Relaxed structures from a DFT study of TiCl4 adsorbed on fluorinated monoclinic HfO2(001), with 7.6 bridging F per nm²

They can include metastable forms and reference structures, such as a clean host or a free molecule. Learned potentials proposed many of the starting structures, and made any amorphous part.

A slab (Cl4F16Hf32O56Ti), relaxed in r2SCAN+rVV10 with the first 28 atoms held:
109
Lattice="10.179 0 0 0 10.3684 0 0 0 31" pbc="T T F"
F 4.031 1.17 5
F 9.121 1.17 5
F 4.032 6.354 5
F 9.121 6.354 5
O 4.256 3.743 5.235
O 9.346 3.743 5.235
O 4.256 8.927 5.235
O 9.346 8.927 5.235
F 1.398 0.967 5.609
F 6.487 0.967 5.609
F 1.398 6.151 5.609
F 6.488 6.151 5.609
Hf 3.034 4.912 6.149
Hf 8.123 4.912 6.149
Hf 3.034 10.096 6.149
Hf 8.123 10.096 6.149
Hf 0.001 2.387 6.374
Hf 5.09 2.387 6.374
Hf 0.001 7.572 6.374
Hf 5.09 7.572 6.374
O 1.676 3.53 6.748
O 6.765 3.53 6.748
O 1.676 8.714 6.748
O 6.765 8.714 6.748
O 3.606 1.24 7.465
O 8.695 1.24 7.466
O 3.606 6.424 7.466
O 8.695 6.424 7.465
O 4.039 3.888 7.773
O 9.126 3.89 7.776
O 4.038 9.073 7.764
O 9.128 9.072 7.763
O 0.853 1.601 8.261
O 5.941 1.6 8.262
O 0.849 6.784 8.271
O 5.944 6.78 8.264
Hf 2.458 2.779 8.669
Hf 7.546 2.778 8.668
Hf 2.461 7.958 8.66
Hf 7.552 7.957 8.661
Hf 4.7 0.229 9.107
Hf 9.797 0.226 9.104
Hf 4.717 5.406 9.117
Hf 9.805 5.405 9.124
O 1.267 9.402 9.441
O 6.353 9.4 9.441
O 1.281 4.227 9.454
O 6.371 4.225 9.459
O 8.226 1.323 10.049
O 3.135 1.328 10.054
O 3.142 6.507 10.057
O 8.226 6.509 10.075
O 3.606 9.029 10.329
O 8.7 9.027 10.323
O 3.628 3.85 10.356
O 8.711 3.848 10.362
O 0.391 0.947 10.942
O 5.482 0.954 10.939
O 0.387 6.118 10.975
O 5.488 6.128 10.96
Hf 2.07 4.945 11.316
Hf 7.152 4.947 11.313
Hf 2.045 10.127 11.278
Hf 7.144 10.147 11.258
Hf 4.303 2.408 11.739
Hf 9.403 2.404 11.739
Hf 4.251 7.56 11.719
Hf 9.364 7.576 11.729
O 0.871 3.522 12.103
O 5.967 3.518 12.106
O 0.796 8.748 12.11
O 5.883 8.759 12.113
O 2.724 1.284 12.631
O 7.817 1.289 12.628
O 2.686 6.481 12.644
O 7.766 6.482 12.703
O 3.141 9.12 12.902
O 8.224 9.133 12.876
O 3.198 3.954 12.961
O 8.3 3.957 12.971
O 5.084 1.619 13.641
O 10.173 1.63 13.647
O 5.013 6.862 13.617
O 10.08 6.873 13.655
Hf 6.686 7.983 13.907
Hf 1.71 2.744 14.002
Hf 6.771 2.733 14.001
Hf 1.639 7.952 14.002
Hf 3.719 0.24 14.247
Hf 8.822 0.243 14.24
Hf 8.86 5.437 14.35
Hf 3.714 5.471 14.397
F 5.381 4.132 14.685
F 0.299 4.168 14.656
F 0.29 9.407 14.775
F 5.397 9.412 14.751
O 2.297 6.541 15.147
O 2.494 1.38 15.177
O 7.59 1.373 15.176
O 7.299 6.49 15.219
F 7.858 9.04 15.31
F 2.721 3.938 15.419
F 7.773 3.965 15.424
F 2.776 9.108 15.365
Cl 4.791 6.222 16.741
Cl 9.547 5.98 16.802
Ti 7.146 6.177 17.083
Cl 7.199 7.976 18.288
Cl 7.059 4.442 18.422
